Relaxed surfaces of Pt4TlP2As4 (Cc)

Miller indices refer to the conventional cell with roughly a = 8.4 Å, b = 8.3 Å, c = 11.8 Å, beta = 89.8°. A slab's termination, or an adsorbate's site, needn't be the most stable one. Unless it was free, the lattice is the bulk crystal's, which may come from another functional.

A (001) slab (8 As, 4 P, 8 Pt and 2 Tl atoms), relaxed in r2SCAN with the first 15 atoms held:
22
Lattice="5.9069 0 0 0.2063 5.9033 0 0 0 24.5435" pbc="T T F"
As 5.283 3.844 5.965
As 3.696 0.923 6.221
Pt 0.055 0.157 6.701
Pt 2.964 3.149 6.668
P 0.759 2.385 7.158
P 2.454 5.332 7.184
As 5.547 5.092 8.826
Tl 3.601 2.402 9.538
Pt 0.567 2.885 9.474
Pt 3.192 5.451 9.454
As 0.85 0.549 10.198
As 3.834 5.174 11.845
As 0.843 3.579 11.865
Pt 0.052 0.049 12.494
Pt 3.107 2.857 12.517
P 2.279 0.719 13.073
P 5.283 2.261 13.062
As 5.257 5.304 14.754
Pt 2.743 0.25 15.212
Pt 5.631 2.901 15.21
Tl 2.644 3.263 15.526
As 0.535 0.805 16.159

A (001) slab with C added as an adsorbate (8 As, 1 C, 4 P, 8 Pt and 2 Tl atoms), relaxed in r2SCAN with the first 15 atoms held:
23
Lattice="5.9069 0 0 0.2063 5.9033 0 0 0 24.5435" pbc="T T F"
As 0.553 0.801 5.863
Tl 2.667 3.257 6.516
Pt 2.765 0.244 6.803
Pt 5.655 2.907 6.803
As 5.278 5.306 7.278
P 2.294 0.706 8.935
P 5.294 2.273 8.941
Pt 0.052 0.049 9.55
Pt 3.107 2.857 9.527
As 0.843 3.579 10.178
As 3.834 5.174 10.198
As 0.85 0.549 11.845
Tl 3.601 2.402 12.506
Pt 0.567 2.885 12.57
Pt 3.192 5.451 12.589
As 5.541 5.054 13.18
P 0.797 2.394 14.851
P 2.522 5.368 14.864
Pt 0.083 0.176 15.353
Pt 3.027 2.985 15.427
C 3.201 0.848 15.624
As 5.376 3.82 16.15
As 4.346 1.281 16.957

A (001) slab with C added as an adsorbate (8 As, 1 C, 4 P, 8 Pt and 2 Tl atoms), relaxed in r2SCAN with the first 15 atoms held:
23
Lattice="5.9069 0 0 0.2063 5.9033 0 0 0 24.5435" pbc="T T F"
As 5.283 3.844 5.965
As 3.696 0.923 6.221
Pt 0.055 0.157 6.701
Pt 2.964 3.149 6.668
P 0.759 2.385 7.158
P 2.454 5.332 7.184
As 5.547 5.092 8.826
Tl 3.601 2.402 9.538
Pt 0.567 2.885 9.474
Pt 3.192 5.451 9.454
As 0.85 0.549 10.198
As 3.834 5.174 11.845
As 0.843 3.579 11.865
Pt 0.052 0.049 12.494
Pt 3.107 2.857 12.517
P 2.288 0.712 13.057
P 5.294 2.27 13.072
As 5.393 5.422 14.873
Pt 2.67 0.439 15.296
Pt 5.85 2.82 15.252
Tl 2.832 3.493 15.349
C 0.483 0.828 15.654
As 1.263 1.535 17.168

A (001) slab (8 As, 4 P, 8 Pt and 2 Tl atoms), relaxed in r2SCAN with the first 15 atoms held:
22
Lattice="5.9069 0 0 0.2063 5.9033 0 0 0 24.5435" pbc="T T F"
As 0.553 0.801 5.863
Tl 2.667 3.257 6.516
Pt 2.765 0.244 6.803
Pt 5.655 2.907 6.803
As 5.278 5.306 7.278
P 2.294 0.706 8.935
P 5.294 2.273 8.941
Pt 0.052 0.049 9.55
Pt 3.107 2.857 9.527
As 0.843 3.579 10.178
As 3.834 5.174 10.198
As 0.85 0.549 11.845
Tl 3.601 2.402 12.506
Pt 0.567 2.885 12.57
Pt 3.192 5.451 12.589
As 5.532 5.042 13.175
P 0.739 2.36 14.883
P 2.423 5.3 14.852
Pt 0.029 0.126 15.315
Pt 2.945 3.12 15.363
As 3.675 0.894 15.788
As 5.261 3.821 16.071

A (001) slab with CH3 added as an adsorbate (8 As, 1 C, 3 H, 4 P, 8 Pt and 2 Tl atoms), relaxed in r2SCAN with the first 15 atoms held:
26
Lattice="5.9069 0 0 0.2063 5.9033 0 0 0 24.5435" pbc="T T F"
As 0.553 0.801 5.863
Tl 2.667 3.257 6.516
Pt 2.765 0.244 6.803
Pt 5.655 2.907 6.803
As 5.278 5.306 7.278
P 2.294 0.706 8.935
P 5.294 2.273 8.941
Pt 0.052 0.049 9.55
Pt 3.107 2.857 9.527
As 0.843 3.579 10.178
As 3.834 5.174 10.198
As 0.85 0.549 11.845
Tl 3.601 2.402 12.506
Pt 0.567 2.885 12.57
Pt 3.192 5.451 12.589
As 5.526 5.051 13.191
P 2.444 5.333 14.822
P 0.769 2.372 14.887
Pt 0.046 0.149 15.329
Pt 2.965 3.142 15.336
As 3.658 0.901 15.926
As 5.271 3.839 16.018
C 3.245 0.625 17.824
H 2.211 0.915 18.001
H 3.6 5.479 18.075
H 3.912 1.252 18.413

A (001) slab with CH3 added as an adsorbate (8 As, 1 C, 3 H, 4 P, 8 Pt and 2 Tl atoms), relaxed in r2SCAN with the first 15 atoms held:
26
Lattice="5.9069 0 0 0.2063 5.9033 0 0 0 24.5435" pbc="T T F"
As 0.553 0.801 5.863
Tl 2.667 3.257 6.516
Pt 2.765 0.244 6.803
Pt 5.655 2.907 6.803
As 5.278 5.306 7.278
P 2.294 0.706 8.935
P 5.294 2.273 8.941
Pt 0.052 0.049 9.55
Pt 3.107 2.857 9.527
As 0.843 3.579 10.178
As 3.834 5.174 10.198
As 0.85 0.549 11.845
Tl 3.601 2.402 12.506
Pt 0.567 2.885 12.57
Pt 3.192 5.451 12.589
As 5.519 5.013 13.103
P 0.245 2.074 14.879
As 3.043 0.412 14.968
Pt 2.416 2.747 15.365
Pt 5.591 5.706 15.401
P 1.785 4.875 15.962
As 4.704 3.438 16.056
C 1.942 5.164 17.772
H 1.501 0.3 18.007
H 2.959 4.934 18.093
H 1.244 4.505 18.29
